Relaxed crystal structures

Fe4S3 (I4/mmm), relaxed in r2SCAN+rVV10:
{"group": "I4/mmm", "cell": {"a": 4.539, "c": 9.706}, "sites": [["Fe", "4c", 0, 0.5, 0], ["Fe", "4e", 0, 0, 0.3486], ["S", "2a", 0, 0, 0], ["S", "4d", 0, 0.5, 0.25]]}

Fe4S3 (P-1), relaxed in r2SCAN+rVV10:
{"group": "P-1", "cell": {"a": 3.736, "b": 3.789, "c": 17.201, "alpha": 89.96, "beta": 84.4, "gamma": 87.25}, "sites": [["Fe", "2i", 0.0361, 0.2599, 0.447], ["Fe", "2i", 0.1834, 0.2526, 0.1481], ["Fe", "2i", 0.3176, 0.2473, 0.8498], ["Fe", "2i", 0.4433, 0.2575, 0.5525], ["S", "2i", 0.0826, 0.7569, 0.3714], ["S", "2i", 0.2167, 0.7513, 0.074], ["S", "2i", 0.3509, 0.7461, 0.7757]]}

Fe4S3 (Cmcm), relaxed in r2SCAN+rVV10:
{"group": "Cmcm", "cell": {"a": 3.824, "b": 166.786, "c": 3.823}, "sites": [["Fe", "4c", 0, 0.0048, 0.25], ["Fe", "4c", 0, 0.4951, 0.25], ["Fe", "4c", 0, 0.9856, 0.25], ["Fe", "4c", 0, 0.5143, 0.25], ["Fe", "4c", 0, 0.0242, 0.25], ["Fe", "4c", 0, 0.4758, 0.25], ["Fe", "4c", 0, 0.0542, 0.25], ["Fe", "4c", 0, 0.4458, 0.25], ["Fe", "4c", 0, 0.0843, 0.25], ["Fe", "4c", 0, 0.4157, 0.25], ["Fe", "4c", 0, 0.1144, 0.25], ["Fe", "4c", 0, 0.3856, 0.25], ["Fe", "4c", 0, 0.1445, 0.25], ["Fe", "4c", 0, 0.3555, 0.25], ["Fe", "4c", 0, 0.1747, 0.25], ["Fe", "4c", 0, 0.3253, 0.25], ["Fe", "4c", 0, 0.2048, 0.25], ["Fe", "4c", 0, 0.2952, 0.25], ["Fe", "4c", 0, 0.2349, 0.25], ["Fe", "4c", 0, 0.2651, 0.25], ["S", "4c", 0, 0.9683, 0.25], ["S", "4c", 0, 0.9383, 0.25], ["S", "4c", 0, 0.9082, 0.25], ["S", "4c", 0, 0.8781, 0.25], ["S", "4c", 0, 0.8479, 0.25], ["S", "4c", 0, 0.8178, 0.25], ["S", "4c", 0, 0.7877, 0.25], ["S", "4c", 0, 0.7575, 0.25], ["S", "4c", 0, 0.5466, 0.25], ["S", "4c", 0, 0.5767, 0.25], ["S", "4c", 0, 0.6069, 0.25], ["S", "4c", 0, 0.637, 0.25], ["S", "4c", 0, 0.6671, 0.25], ["S", "4c", 0, 0.6973, 0.25], ["S", "4c", 0, 0.7274, 0.25]]}

Fe4S3 (P21/m), relaxed in r2SCAN+rVV10:
{"group": "P2_1/m", "cell": {"a": 10.815, "b": 3.72, "c": 5.716, "beta": 92.22}, "sites": [["Fe", "2e", 0.2409, 0.25, -0.0111], ["Fe", "2e", 0.5902, 0.25, 0.0041], ["Fe", "2e", 0.9199, 0.25, -0.0204], ["Fe", "2e", 0.0809, 0.25, 0.6798], ["S", "2e", 0.0851, 0.25, 0.2714], ["S", "2e", 0.4182, 0.25, 0.2274], ["S", "2e", 0.7606, 0.25, 0.2647]]}

Fe4S3 (R3c), relaxed in r2SCAN+rVV10:
{"group": "R3c", "cell": {"a": 6.551, "c": 19.077}, "sites": [["Fe", "6a", 0, 0, 0.0789], ["Fe", "18b", 0.2284, 0.2183, 0.9761], ["S", "18b", 0.357, 0.3153, 0.0907]]}

Fe4S3 (P-1), relaxed in r2SCAN+rVV10:
{"group": "P-1", "cell": {"a": 7.044, "b": 7.009, "c": 6.287, "alpha": 100.74, "beta": 67.89, "gamma": 120.31}, "sites": [["Fe", "2i", 0.2515, 0.6662, 0.2478], ["Fe", "2i", 0.5715, 0.6784, 0.8995], ["Fe", "2i", 0.3535, 0.8616, 0.9016], ["Fe", "2i", 0.1691, 0.4553, 0.9058], ["S", "2i", 0.2387, -0.0096, 0.2693], ["S", "2i", 0.9064, 0.3416, 0.2823], ["S", "2i", 0.5768, 0.675, 0.2646]]}

Fe4S3 (P63), relaxed in r2SCAN+rVV10:
{"group": "P6_3", "cell": {"a": 6.581, "c": 6.403}, "sites": [["Fe", "2b", "1/3", "2/3", 0.2367], ["Fe", "6c", 0.5494, 0.8908, 0.9265], ["S", "6c", 0.686, 0.9861, 0.2645]]}

Fe4S3 (Pna21), relaxed in r2SCAN+rVV10:
{"group": "Pna2_1", "cell": {"a": 7.388, "b": 6.49, "c": 10.12}, "sites": [["Fe", "4a", 0.8942, 0.7239, 0.0306], ["Fe", "4a", -0.0089, 0.3981, 0.1287], ["Fe", "4a", 0.1334, 0.5122, 0.9229], ["Fe", "4a", 0.8257, 0.3735, 0.9142], ["S", "4a", 0.947, 0.6911, 0.256], ["S", "4a", 0.1345, 0.8538, 0.9173], ["S", "4a", 0.7978, 0.1328, 0.0857]]}

Fe4S3 (Pmma), relaxed in r2SCAN+rVV10:
{"group": "Pmma", "cell": {"a": 5.212, "b": 45.578, "c": 4.981}, "sites": [["Fe", "2e", 0.25, 0, 0.2859], ["Fe", "2e", 0.25, 0, 0.787], ["Fe", "4g", 0, 0.0427, 0], ["Fe", "4h", 0, 0.0421, 0.5], ["Fe", "4g", 0, 0.107, 0], ["Fe", "4g", 0, 0.1674, 0], ["Fe", "4g", 0, 0.2278, 0], ["Fe", "4g", 0, 0.2883, 0], ["Fe", "4g", 0, 0.3488, 0], ["Fe", "4g", 0, 0.4093, 0], ["Fe", "4g", 0, 0.4698, 0], ["S", "4k", 0.25, 0.0772, 0.2598], ["S", "4k", 0.25, 0.1371, 0.7454], ["S", "4k", 0.25, 0.1976, 0.2547], ["S", "4k", 0.25, 0.2581, 0.7454], ["S", "4k", 0.25, 0.3185, 0.2546], ["S", "4k", 0.25, 0.379, 0.7454], ["S", "4k", 0.25, 0.4395, 0.2546], ["S", "2f", 0.25, 0.5, 0.7454]]}

Fe4S3 (P4/nmm), relaxed in r2SCAN+rVV10:
{"group": "P4/nmm", "origin": 2, "cell": {"a": 3.809, "c": 33.565}, "sites": [["Fe", "2a", 0.75, 0.25, 0], ["Fe", "2c", 0.25, 0.25, 0.5004], ["Fe", "4f", 0.75, 0.25, 0.1503], ["Fe", "4f", 0.75, 0.25, 0.3006], ["Fe", "4f", 0.75, 0.25, 0.4506], ["S", "2c", 0.25, 0.25, 0.0377], ["S", "2c", 0.25, 0.25, 0.188], ["S", "2c", 0.25, 0.25, 0.3383], ["S", "2c", 0.25, 0.25, 0.5873], ["S", "2c", 0.25, 0.25, 0.7371], ["S", "2c", 0.25, 0.25, 0.8874]]}
